Relaxed structures: amorphous Si79Al12Zr9 oxynitride with 66% N

A learned potential made each cell by melting and quenching, and DFT then relaxed it at 0 K.

A cell of the glass, with its volume free (Al5N39O21Si32Zr4), relaxed in r2SCAN+rVV10:
101
Lattice="10.6792 0 0 0 10.6792 0 0 0 10.6792" pbc="T T T"
N 0.447 6.302 0.005
Si 7.353 7.346 0.116
Si 5.546 10.042 0.177
N 4.102 2.263 0.324
Al 3.175 3.81 0.304
N 9.589 10.185 0.255
Si 0.257 0.584 0.441
Zr 2.467 6.515 0.433
N 6.921 8.989 0.39
Al 10.57 3.542 0.652
N 6.742 5.884 0.73
Si 7.644 4.314 0.843
N 4.281 5.198 0.832
N 1.755 10.535 0.822
N 8.853 7.538 1.024
N 9.24 4.711 1.147
Si 8.496 9.238 1.147
O 1.645 4.187 1.331
Si 10.013 6.267 1.345
N 10.629 1.907 1.39
N 2.662 7.994 1.583
N 4.822 10.552 1.7
Si 5.63 5.174 1.884
Si 1.68 9.25 1.857
Al 3.834 1.414 1.973
N 6.701 3.718 2.145
O 8.243 9.786 2.646
N 0.43 6.126 2.77
O 5.193 8.147 2.876
Si 0.572 1.936 2.982
N 2.294 1.893 2.988
Si 1.301 4.654 2.979
Si 4.887 9.724 3.183
O 4.658 2.364 3.346
N 0.795 9.309 3.283
N 6.048 5.662 3.458
N 0.235 3.455 3.62
Si 7.049 4.266 3.758
N 2.802 4.657 3.927
O 10.35 0.979 3.953
Si 3.228 2.907 4.03
O 8.589 4.641 4.092
Si 5.727 7.179 4.065
Si 7.559 9.6 4.121
O 3.462 9.691 4.064
N 6.085 10.468 4.24
O 9.402 7.208 4.347
Si 0.271 6.679 4.499
O 7.029 8.054 4.522
Si 2.032 9.009 4.54
Si 10.519 10.174 4.543
N 1.95 7.286 4.763
Si 9.843 3.959 4.904
N 6.625 3.297 5.064
Si 3.121 6.043 5.083
O 4.537 6.853 5.124
N 8.949 9.652 5.162
Zr 5.564 1.584 5.276
N 0.217 5.227 5.45
N 3.584 2.325 5.6
N 1.107 9.924 5.689
Si 9.012 7.991 5.759
N 9.218 3.068 6.261
O 10.498 7.671 6.381
Si 7.508 3.229 6.54
N 2.87 5.364 6.665
Si 1.214 4.839 6.755
Si 2.673 2.331 6.947
N 7.792 7.454 6.882
N 1.254 3.139 7.02
N 6.605 1.845 7.165
Al 0.749 8.93 7.238
O 7.421 4.69 7.359
O 4.952 8.131 7.475
Si 6.552 8.233 7.823
O 0.818 5.743 8.046
Si 7.869 6.119 7.956
O 6.828 9.808 7.975
Zr 10.21 2.387 8.104
O 3.223 1.502 8.166
N 2.312 9.152 8.2
Si 3.429 5.392 8.291
O 10.064 9.194 8.311
Si 7.078 0.717 8.386
O 4.949 4.948 8.389
N 8.721 0.938 8.59
Si 3.783 8.433 8.595
O 9.123 5.995 8.916
O 3.36 6.882 9.127
N 6.776 6.975 9.122
Si 9.752 10.451 9.214
Si 10.576 5.43 9.332
N 0.523 0.795 9.383
O 2.654 4.498 9.444
Zr 2.628 0.061 9.477
N 10.448 3.743 9.536
N 4.327 9.425 9.843
Al 5.758 5.275 9.881
N 6.214 0.789 9.962
N 6.716 3.624 10.183
Si 5.712 2.302 10.455

A cell of the glass, with its volume free (Al5N39O19Si32Zr3), relaxed in r2SCAN+rVV10:
98
Lattice="10.349 0 0 0 10.349 0 0 0 10.349" pbc="T T T"
N 9.073 5.85 0.268
Zr 9.883 10.2 0.278
O 4.731 2.449 0.631
Si 0.187 5.01 0.557
N 1.596 5.944 0.569
O 4.099 6.36 0.722
Si 9.286 7.454 0.939
Al 1.462 8.109 1.025
Si 7.878 1.686 1.239
N 1.875 2.044 1.225
Si 5.782 6.583 1.33
N 8.497 8.876 1.349
Si 0.217 2.656 1.351
N 5.705 8.299 1.387
O 7.569 3.266 1.557
Si 3.504 2.613 1.682
Si 2.773 5.716 1.691
N 9.524 1.435 1.889
N 1.114 9.773 1.877
O 6.833 0.752 2.009
N 0.128 4.157 2.103
O 10.341 7.119 2.186
Al 6.939 9.372 2.175
N 3.425 4.241 2.256
Si 2.082 0.682 2.496
N 6.066 5.384 2.498
N 3.724 1.278 2.785
Si 7.064 3.95 2.929
N 2.487 6.915 2.986
Si 4.75 4.59 3.31
N 5.65 3.159 3.631
Si 0.81 7.097 3.615
Si 10.048 4.368 3.692
Zr 9.905 0.078 3.765
O 7.09 8.989 3.853
N 1.326 1.081 3.972
N 8.379 4.202 4.048
Si 4.656 1.79 4.178
O 4.542 8.355 4.223
N 0.455 8.541 4.337
Si 3.563 7.065 4.418
N 0.329 5.74 4.514
N 4.182 5.468 4.627
O 8.368 1.119 4.734
O 0.662 3.399 4.772
Si 5.865 9.123 4.858
N 5.604 0.605 5.129
N 3.453 2.692 5.12
Si 1.785 2.145 5.207
Si 7.153 1.427 5.747
O 2.652 7.327 5.713
Si 8.121 4.423 5.797
O 8.715 8.093 5.844
Si 3.736 4.291 5.852
Si 0.683 4.778 5.946
Si 10.255 8.548 5.906
O 7.298 5.836 5.997
O 10.287 10.192 6.087
N 7.081 3.095 6.259
N 6.162 8.356 6.386
N 2.2 4.627 6.573
Si 7.548 7.323 6.645
O 1.372 1.708 6.705
N 9.59 4.465 6.763
O 7.133 0.608 7.198
N 4.768 4.467 7.208
Si 2.353 7.71 7.274
N 0.61 7.81 7.277
Si 0.196 0.717 7.513
N 3.081 9.241 7.571
O 9.386 1.848 7.732
Si 6.21 3.684 7.667
Zr 5.253 9.683 7.681
Al 3.16 4.783 8.163
N 8.32 7.105 8.222
Al 9.181 3.458 8.358
N 2.878 6.554 8.434
N 9.368 9.787 8.397
O 5.687 2.349 8.506
Si 9.752 8.094 8.507
Si 7.919 0.328 8.654
N 7.516 4.325 8.653
N 1.216 0.618 9.047
O 4.948 8.011 9.062
Si 2.639 9.957 9.061
O 3.958 0.65 9.2
N 3.061 3.272 9.157
N 6.7 9.606 9.185
Si 4.362 2.25 9.41
Si 7.854 5.836 9.351
Al 1.598 2.371 9.567
Si 3.563 7.387 9.697
N 8.29 1.272 10.012
N 0.097 3.455 9.996
N 0.023 8.098 10.106
Si 6.245 8.294 10.085
N 6.64 6.593 10.227
N 2.767 8.74 10.275

A cell of the glass, with its volume free (Al5N39O21Si32Zr4), relaxed in r2SCAN+rVV10:
101
Lattice="10.5956 0 0 0 10.5956 0 0 0 10.5956" pbc="T T T"
N 9.497 7.707 0.164
Si 3.642 1.437 0.707
N 0.483 5.36 0.757
N 10.505 10.234 0.885
Si 6.056 0.8 1.012
Si 4.456 5.903 0.983
N 8.846 4.035 1.173
Si 10.417 6.847 1.418
N 4.505 0.118 1.467
N 0.589 2.465 1.478
O 5.135 4.586 1.696
Si 10.182 1.046 1.842
Si 10.503 4.139 1.845
N 3.404 2.545 2.034
Al 1.178 9.5 2.003
N 1.14 7.698 2.101
N 6.407 2.266 2.185
N 6.947 10.404 2.184
Si 7.886 3.298 2.34
N 3.92 6.799 2.339
N 6.887 7.178 2.489
Si 4.887 3.208 2.571
N 8.856 1.765 2.669
O 2.824 9.276 2.774
N 9.571 6.366 2.884
Si 6.983 8.887 2.921
O 0.667 0.291 3.038
Al 1.852 2.803 2.996
Si 2.553 7.529 3.046
Si 4.318 9.993 2.98
Si 7.403 1.055 3.252
N 0.701 4.215 3.344
Si 5.308 7.089 3.296
Si 7.939 6.132 3.366
N 7.398 4.501 3.504
N 5.37 8.788 3.585
O 8.384 9.166 3.685
O 4.223 0.44 4.247
N 5.005 3.345 4.268
Si 9.932 6.711 4.57
Si 0.825 0.547 4.69
N 1.548 2.058 4.724
Si 6.089 4.605 4.73
N 5.386 6.159 4.69
N 2.624 7.433 4.77
N 10.493 8.284 4.903
N 7.28 1.318 4.951
N 8.267 6.648 5.01
Al 0.437 3.913 5.149
Si 9.143 9.353 5.112
N 9.843 0.305 5.22
N 1.916 10.065 5.428
O 9.529 3.004 5.532
Si 1.464 8.412 5.556
Si 3.531 0.002 5.708
Si 8.832 1.594 5.715
O 0.049 5.692 5.672
Zr 5.561 2.202 5.952
Zr 4.456 7.404 6.249
N 6.448 4.074 6.346
N 7.982 9.075 6.313
O 4.384 9.362 6.304
Si 2.123 2.229 6.371
N 3.637 1.481 6.546
Si 7.847 7.38 6.524
N 1.713 3.863 6.632
O 1.218 8.034 7.131
N 6.378 6.848 7.221
O 8.725 1.062 7.387
N 0.883 1.644 7.548
Al 10.329 5.871 7.492
Si 6.378 5.157 7.671
O 9.01 6.998 7.659
Al 7.516 10.138 7.721
O 6.143 0.731 7.802
Si 0.811 3.384 8.011
N 9.953 4.238 8.147
N 3.532 7.337 8.203
Si 10.15 0.919 8.341
O 4.864 4.996 8.286
Si 1.917 7.666 8.544
O 1.127 6.174 8.797
O 9.923 9.935 8.78
O 7.035 2.849 8.869
O 7.486 5.257 8.925
O 7.284 8.982 9.017
Si 6.176 1.546 9.249
Si 4.322 6.235 9.229
N 1.617 3.547 9.559
Zr 8.69 3.618 9.627
N 10.05 1.872 9.745
Zr 7.505 7.244 9.715
O 1.323 8.619 9.729
Si 1.627 5.151 10.124
Si 10.352 9.124 10.174
O 7.12 0.688 10.331
N 4.955 1.822 10.342
Si 1.02 2.191 10.411
N 3.195 5.681 10.432
N 5.509 6.674 10.414
O 2.227 1.073 10.56

A cell of the glass, with its volume free (Al4N40O20Si33Zr4), relaxed in r2SCAN+rVV10:
101
Lattice="10.4758 0 0 0 10.4758 0 0 0 10.4758" pbc="T T T"
Si 3.04 3.103 0.026
O 4.566 3.671 0.03
N 10.208 5.69 0.097
Si 8.896 2.077 0.29
Al 8.731 9.316 0.302
O 6.991 8.969 0.376
Zr 6.043 4.959 0.54
N 4.816 7.303 0.454
O 8.458 0.548 0.7
N 7.58 3.141 0.67
N 1.989 4.301 0.674
N 5.374 1.068 0.766
N 2.698 1.697 1.093
N 7.504 6.438 1.109
Si 3.377 8.217 1.129
Si 1.019 1.201 1.166
N 10.279 2.456 1.248
Si 6.37 7.716 1.197
Al 0.268 4.211 1.321
Si 9.199 6.529 1.318
Si 6.259 2.311 1.435
N 9.688 8.229 1.413
Si 3.991 0.709 1.75
O 2.446 7.177 2.006
N 3.825 9.524 2.093
O 0.715 0.046 2.298
N 5.774 3.69 2.39
N 9.626 5.209 2.463
O 6.106 8.043 2.746
Si 10.316 9.212 2.706
O 7.022 1.628 2.763
Zr 8.088 3.49 3.289
N 4.209 1.149 3.569
Si 2 7.175 3.582
N 0.633 8.148 3.828
N 9.1 9.534 3.89
Si 5.885 1.349 3.991
Si 5.458 4.134 4.001
Zr 5.025 9.14 3.95
N 1.407 5.643 4.124
Si 10.129 5.578 4.051
N 6.829 5.1 4.188
O 3.911 4.546 4.272
N 9.136 1.84 4.351
O 3.248 7.877 4.404
N 1.676 2.776 4.497
N 8.935 6.686 4.623
N 6.615 10.463 4.585
Si 8.357 0.327 4.736
Si 2.877 1.496 4.825
O 9.743 4.146 4.759
Si 9.66 8.213 4.822
N 6.059 2.729 4.934
Si 2.38 4.39 4.873
O 2.17 0.081 5.138
Si 10.464 2.645 5.106
Si 7.301 6.351 5.152
O 6.105 7.577 5.289
Al 2.612 8.955 5.779
O 3.602 2.152 6.172
N 4.393 9.385 6.252
O 8.541 0.22 6.375
N 9.521 8.429 6.458
Si 6.364 2.467 6.615
N 2.46 4.642 6.559
O 7.222 6.011 6.737
N 1.786 7.631 6.735
O 7.935 2.55 6.81
N 0.19 2.748 6.837
Si 5.542 8.135 6.807
Si 8.352 9.343 7.293
N 5.615 3.805 7.402
Al 2.871 6.306 7.399
Si 0.357 8.093 7.459
Si 4.207 2.75 7.645
Si 1.562 3.609 7.608
N 6.791 8.947 7.561
N 5.423 1.342 7.702
Si 4.416 10.366 7.666
Si 9.19 2.939 7.785
N 4.529 7.122 7.774
Si 6.858 4.936 7.878
N 0.682 9.628 8.123
O 2.931 0.27 8.205
N 8.524 4.462 8.299
O 10.053 6.99 8.411
N 2.852 2.961 8.688
N 0.677 4.54 8.673
Si 9.762 5.473 8.875
Si 10.118 0.278 8.953
N 8.727 9.738 8.961
N 9.324 1.86 9.079
N 4.901 9.487 9.084
O 6.357 5.607 9.223
O 2.642 6.169 9.189
Si 1.961 9.887 9.238
Si 4.256 7.89 9.305
Zr 6.533 10.465 9.437
Si 1.494 5.358 9.946
N 2.741 8.592 10.041
N 0.852 0.364 10.174

A cell of the glass, with its volume free (Al6N40O21Si33Zr3), relaxed in r2SCAN+rVV10:
103
Lattice="10.4993 0 0 0 10.4993 0 0 0 10.4993" pbc="T T T"
N 9.371 3.633 0.013
O 2.362 6.785 0.032
O 4.97 2.811 0.235
O 0.652 1.114 0.276
Si 8.041 2.484 0.29
Si 1.705 2.292 0.659
O 7.907 6.394 0.719
O 5.288 6.05 0.787
N 0.331 5.925 0.903
N 9.794 9.324 1.052
Si 8.12 9.796 1.078
N 8.167 1.021 1.204
Si 10.138 4.411 1.356
N 7.121 3.355 1.629
Si 1.688 6.656 1.628
Si 5.502 2.881 1.742
N 0.95 3.449 1.721
N 3.238 9.445 1.654
Al 3.972 0.58 1.831
N 2.74 1.857 1.991
Si 8.307 6.315 2.33
O 3.184 6.499 2.334
N 5.51 1.322 2.453
Si 7.169 0.933 2.607
O 4.748 4.073 2.628
N 9.082 4.783 2.649
Al 5.024 6.128 2.648
N 1.365 7.976 2.565
Si 10.334 8.679 2.568
N 7.298 9.663 2.636
O 9.291 7.469 2.794
O 4.917 8.052 2.809
Si 3.135 8.255 2.897
Si 1.727 2.704 3.054
Si 7.886 3.658 3.168
N 6.876 6.736 3.184
Si 6.409 8.422 3.401
N 8.017 1.987 3.745
O 0.587 1.797 3.786
N 10.105 9.624 3.971
N 2.474 3.689 4.231
Si 4.166 4.022 4.22
N 7.168 4.499 4.465
N 4.487 5.686 4.484
Si 0.449 0.439 4.639
N 3.228 8.225 4.659
O 1.972 0.068 5.06
N 6.49 8.593 5.132
N 4.997 2.89 5.224
Si 8.331 1.493 5.309
Zr 6.863 6.414 5.416
Si 3.468 6.688 5.466
O 0.066 4.169 5.629
Zr 8.915 9.05 5.619
O 7.245 0.381 5.73
Si 6.394 3.69 5.704
Si 1.787 4.255 5.732
Si 3.102 9.567 5.709
N 8.807 7.046 5.764
N 9.772 0.81 5.882
N 4.43 0.087 6.036
N 1.974 5.963 5.969
O 7.981 2.86 6.243
Si 5.977 9.9 6.236
Al 3.997 2.008 6.565
O 4.718 6.889 6.666
Si 9.437 3.733 6.76
N 2.582 3.336 6.929
Zr 10.489 6.519 6.91
O 0.12 8.726 6.912
N 6.219 4.66 7.07
O 2.676 8.773 7.111
O 1.418 0.441 7.627
Al 10.3 1.009 7.696
N 9.184 5.052 7.786
Si 5.176 5.792 7.831
N 10.079 2.72 7.915
Si 1.391 9.351 7.914
N 6.59 9.648 7.862
N 4.829 2.196 8.179
Si 2.597 4.023 8.532
Al 6.327 3.161 8.599
N 3.856 5.259 8.759
O 0.21 7.238 8.837
Si 7.69 0.101 9.028
Si 10.005 4.013 8.966
N 1.089 4.796 8.959
N 6.147 6.832 8.952
N 9.444 10.434 8.966
Si 5.982 8.613 9.193
N 7.429 1.831 9.282
Si 4.074 1.993 9.638
N 2.561 2.755 9.733
O 6.802 4.411 9.71
N 4.335 8.476 9.685
N 1.58 9.367 9.669
Si 0.935 6.226 9.817
Al 4.099 6.658 9.999
N 7.141 9.414 10.232
Si 6.672 5.87 10.311
Si 0.104 10.157 10.261
O 3.904 0.513 10.374
Si 3.164 9.462 10.426

A cell of the glass, with its volume free (Al4N38O19Si31Zr4), relaxed in r2SCAN+rVV10:
96
Lattice="10.4946 0 0 0 10.4946 0 0 0 10.4946" pbc="T T T"
N 5.499 2.287 0.198
Si 7.06 1.763 0.547
N 5.157 8.658 0.816
N 9.799 0.347 0.981
Si 4.09 1.81 0.958
Zr 5.33 4.393 0.965
N 9.091 5.294 1.016
N 6.535 6.237 1.05
Si 4.991 6.954 1.129
Si 9.634 3.643 1.235
Si 0.774 10.154 1.373
N 8.352 2.498 1.524
Al 1.561 2.587 1.469
N 7.056 0.349 1.612
N 3.362 3.145 1.86
Si 5.666 9.867 2.003
N 4.324 0.523 2.103
O 1.703 0.839 2.2
Si 8.621 0.886 2.194
O 8.44 7.788 2.277
N 0.304 3.471 2.45
N 4.264 6.115 2.376
Si 9.181 6.331 2.37
O 0.52 9.127 2.536
O 6.089 3.645 2.689
O 1.881 7.288 3.211
Si 3.075 0.62 3.295
N 5.93 8.905 3.411
Si 3.075 6.255 3.523
Si 3.359 3.577 3.622
N 10.059 5.943 3.647
Si 7.424 8.082 3.569
Si 0.486 4.563 3.734
N 9.091 0.761 3.826
Si 1.498 8.716 3.782
N 2.194 4.787 3.895
O 7.287 6.564 4.138
N 2.955 9.605 4.063
N 3.007 2.049 4.29
Si 6.12 3.6 4.275
Al 4.471 8.563 4.541
O 8.321 8.843 4.682
O 6.194 1.998 4.803
N 4.605 4.231 4.784
Si 9.518 9.906 4.837
N 3.792 6.912 4.941
O 0.424 9.03 4.964
O 10.326 3.801 5.147
N 7.53 4.085 5.103
Zr 8.483 2.118 5.407
Si 7.536 5.732 5.522
Si 4.507 5.66 5.811
O 1.382 1.07 5.923
Si 2.772 1.921 6.042
N 9.539 0.206 6.349
O 5.041 8.879 6.319
Si 5.653 1.755 6.415
N 6.081 6.197 6.365
N 4.152 0.99 6.469
Si 9.979 4.663 6.533
N 8.888 6.016 6.592
N 7.181 1.17 6.924
Si 0.558 0.382 7.1
O 0.876 5.298 7.06
Si 6.026 7.737 7.078
O 7.585 8.245 7.227
N 2.298 2.966 7.331
O 5.599 3.153 7.277
O 9.185 3.39 7.294
Al 3.813 9.912 7.278
N 3.678 5.542 7.387
Si 2.245 4.633 7.682
Si 8.819 7.234 7.867
N 1.91 9.934 7.896
Zr 8.225 10.333 8.124
Zr 7.321 3.165 8.314
N 9.904 8.423 8.34
N 5.304 7.588 8.591
N 10.379 0.532 8.761
Si 4.353 6.216 8.794
Si 0.591 9.34 8.999
N 4.198 9.979 9.069
Al 1.77 2.834 9.234
O 8.254 6.559 9.217
O 2.026 4.546 9.284
O 6.838 9.617 9.342
N 8.076 1.554 9.586
Si 2.715 10.48 9.597
Si 5.406 8.975 9.663
N 6.993 4.277 9.904
Si 9.718 1.418 10.109
N 2.726 1.582 10.281
N 0.186 2.814 10.44
N 4.159 5.947 10.369
Si 7.705 5.694 10.49
N 1.531 9.524 10.454
